Relaxed structures: Pa-3 RuSe2(100) on Fm-3m NaBr(100)

1 cell of RuSe2(100) on 2 of NaBr(100), with [001] along [001]; the film is strained by −1.1% and −1.1% in the plane and +0.5% along its normal. The learned potential PET-MAD placed the film on the substrate, for up to three pairs of terminations. DFT then relaxed up to 6 Å on each side of the interface, with the rest of the substrate held and the rest of the film rigid, and the same atoms of each slab alone.

The interface (14 Br, 14 Na, 16 Ru and 32 Se atoms), relaxed in r2SCAN+rVV10:
76
Lattice="4.165 4.165 0 -4.165 4.165 0 0 0 56" pbc="T T F"
Br -2.081 6.242 6.574
Br 2.084 6.242 6.574
Na -4.162 4.162 6.704
Na 0.003 4.162 6.704
Na -2.074 2.085 9.565
Br 0 4.162 9.602
Na -2.074 6.25 9.565
Br 0 8.327 9.602
Na 0 0 12.535
Br -2.083 2.083 12.535
Br 2.083 2.083 12.535
Na 0 4.165 12.535
Br 0 0 15.48
Na -2.082 2.082 15.48
Na 2.083 2.083 15.48
Br 0 4.165 15.48
Na 0 0 18.425
Br -2.082 2.082 18.425
Br 2.083 2.083 18.425
Na 0 4.165 18.425
Na 2.061 2.097 21.41
Br -0.019 4.178 21.36
Na 2.095 6.228 21.41
Br 0.012 8.312 21.36
Na -0.044 4.177 24.244
Na 0.01 8.287 24.243
Br -2.012 2.012 24.416
Br 2.011 2.155 24.416
Se -3.49 3.861 27.051
Se -0.305 4.841 27.052
Ru -2.408 5.87 27.817
Ru 1.704 5.924 27.818
Se -0.328 2.834 28.429
Se 2.832 3.838 28.428
Se -2.382 4.954 29.988
Se 0.786 5.951 29.988
Ru -0.292 3.872 30.712
Ru 3.868 3.876 30.711
Se -1.377 1.792 31.444
Se 1.789 2.791 31.444
Se -3.462 3.878 32.974
Se -0.288 4.872 32.978
Ru 1.792 1.791 33.701
Ru 1.793 5.959 33.702
Se -0.289 2.88 34.427
Se 2.881 3.871 34.427
Se -2.372 4.96 35.971
Se 0.802 5.955 35.973
Ru -0.287 3.877 36.696
Ru -0.288 8.039 36.694
Se -1.374 1.796 37.421
Se 1.794 2.788 37.42
Se -3.462 3.878 38.964
Se -0.288 4.872 38.968
Ru 1.792 1.791 39.69
Ru 1.793 5.959 39.692
Se -0.289 2.88 40.417
Se 2.881 3.871 40.416
Se -2.372 4.96 41.96
Se 0.802 5.955 41.962
Ru -0.287 3.877 42.685
Ru -0.288 8.039 42.684
Se -1.374 1.796 43.411
Se 1.794 2.788 43.409
Se -3.441 3.881 44.956
Se -0.283 4.89 44.957
Ru -2.366 5.962 45.686
Ru 1.801 5.961 45.686
Se -0.292 2.869 46.392
Se 2.871 3.871 46.393
Se -2.407 4.922 48.012
Se 0.76 5.922 48.011
Ru -0.307 3.765 48.537
Ru 3.768 3.856 48.536
Se -1.392 1.777 49.389
Se 1.775 2.772 49.39

The strained slab of Pa-3 RuSe2(100) alone (16 Ru and 32 Se atoms), relaxed in r2SCAN+rVV10:
48
Lattice="4.165 4.165 0 -4.165 4.165 0 0 0 35.84" pbc="T T F"
Se -3.469 3.859 6.744
Se -0.306 4.862 6.743
Ru -2.409 5.861 7.565
Ru 1.695 5.922 7.566
Se -0.335 2.835 8.147
Se 2.833 3.831 8.147
Se -2.386 4.941 9.717
Se 0.775 5.945 9.718
Ru -0.296 3.866 10.434
Ru 3.864 3.87 10.433
Se -1.383 1.784 11.17
Se 1.783 2.783 11.17
Se -3.468 3.87 12.701
Se -0.294 4.864 12.705
Ru -2.379 5.949 13.428
Ru 1.787 5.952 13.429
Se -0.295 2.873 14.154
Se 2.874 3.864 14.153
Se -2.378 4.953 15.698
Se 0.796 5.947 15.7
Ru -0.293 3.87 16.423
Ru -0.294 8.032 16.421
Se -1.38 1.789 17.148
Se 1.788 2.78 17.146
Se -3.468 3.87 18.691
Se -0.294 4.864 18.695
Ru -2.379 5.949 19.417
Ru 1.787 5.952 19.418
Se -0.295 2.873 20.143
Se 2.874 3.864 20.143
Se -2.378 4.953 21.687
Se 0.796 5.947 21.689
Ru -0.293 3.87 22.412
Ru -0.294 8.032 22.41
Se -1.38 1.789 23.137
Se 1.788 2.78 23.136
Se -3.447 3.874 24.682
Se -0.289 4.883 24.683
Ru -2.373 5.955 25.413
Ru 1.795 5.954 25.413
Se -0.298 2.861 26.119
Se 2.865 3.864 26.119
Se -2.413 4.915 27.739
Se 0.754 5.914 27.738
Ru -0.313 3.758 28.264
Ru 3.762 3.849 28.263
Se -1.398 1.77 29.116
Se 1.769 2.765 29.116
